Relaxed structures: I4/mmm XeF2(101) on F-43m TiNiSn(110)

3 cells of XeF2(101) on 2 of TiNiSn(110), with [1-3-1] along [1-1-2]; the film is strained by +2.4% and −4.5% in the plane and +0.6% along its normal. The learned potential PET-MAD placed the film on the substrate, for up to three pairs of terminations. DFT then relaxed up to 6 Å on each side of the interface, with the rest of the substrate held and the rest of the film rigid, and the same atoms of each slab alone.

The interface (36 F, 22 Ni, 22 Sn, 22 Ti and 18 Xe atoms), relaxed in r2SCAN+rVV10:
120
Lattice="4.1671 5.8931 0 -4.1671 5.8931 0 0 0 57.6" pbc="T T F"
Sn 0.001 2.871 6.86
Sn 0.001 8.764 6.86
Ni -2.083 4.353 7.136
Ni 2.085 4.353 7.136
Ti 0.001 5.792 7.148
Ti 0.001 11.685 7.148
Ni 0 1.463 9.084
Ti -2.081 2.945 9.052
Sn -2.083 5.905 9.123
Sn 2.084 5.905 9.123
Ni 0 7.356 9.084
Ti -2.081 8.838 9.052
Ti 0.001 0.003 11.181
Sn 0 2.948 11.16
Ni -2.083 4.418 11.178
Ni 2.084 4.418 11.178
Ti 0.001 5.896 11.181
Sn 0 8.842 11.16
Ni 0 1.473 13.244
Ti -2.083 2.947 13.244
Ti 2.084 2.947 13.244
Sn -2.083 5.893 13.244
Sn 2.083 5.893 13.244
Ni 0 7.366 13.244
Ti 0 0 15.328
Sn 0 2.947 15.328
Ni -2.083 4.42 15.328
Ni 2.083 4.42 15.328
Ti 0 5.893 15.328
Sn 0 8.84 15.328
Ni 0 1.473 17.411
Ti -2.084 2.947 17.411
Ti 2.084 2.947 17.411
Sn -2.083 5.893 17.411
Sn 2.083 5.893 17.411
Ni 0 7.366 17.411
Ti 0 0 19.495
Sn 0 2.947 19.495
Ni -2.083 4.42 19.495
Ni 2.083 4.42 19.495
Ti 0 5.893 19.495
Sn 0 8.84 19.495
Ni 0 1.473 21.578
Ti -2.084 2.947 21.578
Ti 2.084 2.947 21.578
Sn -2.083 5.893 21.578
Sn 2.083 5.893 21.578
Ni 0 7.366 21.578
Ni 2.085 4.402 23.619
Ti -4.144 5.889 23.646
Ti -0.02 5.888 23.648
Sn -0.006 2.94 23.671
Ni -2.082 4.431 23.671
Sn 0.009 8.833 23.671
Sn 2.089 5.92 25.622
Ti -2.083 8.828 25.744
Ni -0.015 1.489 25.804
Ti -2.076 2.955 25.767
Sn -2.084 5.918 25.784
Ni 0.019 7.376 25.795
Ni 2.096 4.384 27.577
Sn -0.031 3.145 27.744
Sn 0.039 9.02 27.728
Ni -2.069 4.564 27.847
Ti 0.131 5.977 27.883
Ti 4.038 5.984 27.903
F 2.071 5.983 28.791
F -0.014 1.542 29.149
F -0.085 7.351 29.161
Xe -2.367 5.359 30.34
Xe -1.623 9.347 31.358
F -0.6 2.925 31.488
Xe 2.084 7.484 31.72
F 0.518 6.215 31.825
F -3.578 6.011 32.223
F -1.748 3.597 34.076
F 2.388 5.519 34.123
F -1.771 7.505 34.141
Xe -0.015 3.59 35.103
Xe -0.024 11.436 35.116
Xe -0.051 7.505 35.158
F 1.704 3.589 36.153
F -2.463 5.553 36.153
F 1.704 7.518 36.153
F 0.209 1.542 37.734
F 0.209 5.471 37.734
F 0.209 9.399 37.734
Xe -2.189 3.552 38.726
Xe 1.978 5.516 38.726
Xe -2.189 7.481 38.726
F -0.422 3.589 39.725
F 3.745 5.553 39.725
F -0.422 7.518 39.725
F 2.25 3.506 41.306
F -1.917 5.471 41.306
F 2.25 7.435 41.306
Xe -0.148 1.587 42.298
Xe -0.148 5.516 42.298
Xe -0.148 9.445 42.298
F 1.619 5.553 43.297
F -2.548 7.518 43.297
F 1.619 9.482 43.297
F 0.124 3.506 44.878
F 0.124 7.435 44.878
F 0.124 11.364 44.878
Xe 1.849 3.515 45.934
Xe -2.318 5.479 45.934
Xe 1.849 7.444 45.934
F -0.594 1.554 47.009
F -0.594 5.483 47.009
F -0.594 9.412 47.009
F -2.262 3.527 48.565
F 1.906 5.491 48.565
F -2.262 7.455 48.565
Xe -0.525 3.532 49.618
Xe 3.642 5.496 49.618
Xe -0.525 7.46 49.618
F 1.185 3.531 50.695
F -2.983 5.496 50.695
F 1.185 7.46 50.695

The strained slab of I4/mmm XeF2(101) alone (36 F and 18 Xe atoms), relaxed in r2SCAN+rVV10:
54
Lattice="4.1671 5.8931 0 -4.1671 5.8931 0 0 0 33.6" pbc="T T F"
F 0.549 3.575 6.681
F -3.618 5.541 6.683
F 0.55 7.501 6.681
Xe 2.267 3.577 7.713
Xe -1.903 5.54 7.716
Xe 2.266 7.507 7.713
F -0.167 1.611 8.747
F -0.167 5.545 8.748
F -0.168 9.471 8.747
F -1.751 3.579 10.335
F 2.418 5.545 10.333
F -1.75 7.509 10.333
Xe -0.03 3.589 11.382
Xe -0.029 7.518 11.382
Xe -0.029 11.447 11.382
F 1.687 3.601 12.431
F -2.48 5.565 12.431
F 1.687 7.53 12.431
F 0.192 1.554 14.012
F 0.193 5.482 14.012
F 0.193 9.411 14.012
Xe -2.205 3.564 15.004
Xe 1.962 5.528 15.004
Xe -2.205 7.493 15.004
F -0.439 3.601 16.003
F 3.728 5.565 16.003
F -0.439 7.53 16.003
F 2.234 3.518 17.584
F -1.933 5.482 17.584
F 2.234 7.447 17.584
Xe -0.164 1.599 18.576
Xe -0.164 5.528 18.576
Xe -0.164 9.457 18.576
F 1.603 5.565 19.574
F -2.565 7.53 19.574
F 1.602 9.494 19.574
F 0.108 3.518 21.156
F 0.108 7.447 21.156
F 0.108 11.376 21.156
Xe 1.833 3.527 22.212
Xe -2.334 5.491 22.212
Xe 1.833 7.456 22.212
F -0.611 1.566 23.287
F -0.611 5.495 23.287
F -0.611 9.423 23.287
F -2.278 3.538 24.843
F 1.889 5.503 24.843
F -2.278 7.467 24.843
Xe -0.541 3.543 25.896
Xe 3.626 5.508 25.896
Xe -0.541 7.472 25.896
F 1.168 3.543 26.973
F -2.999 5.508 26.973
F 1.168 7.472 26.973
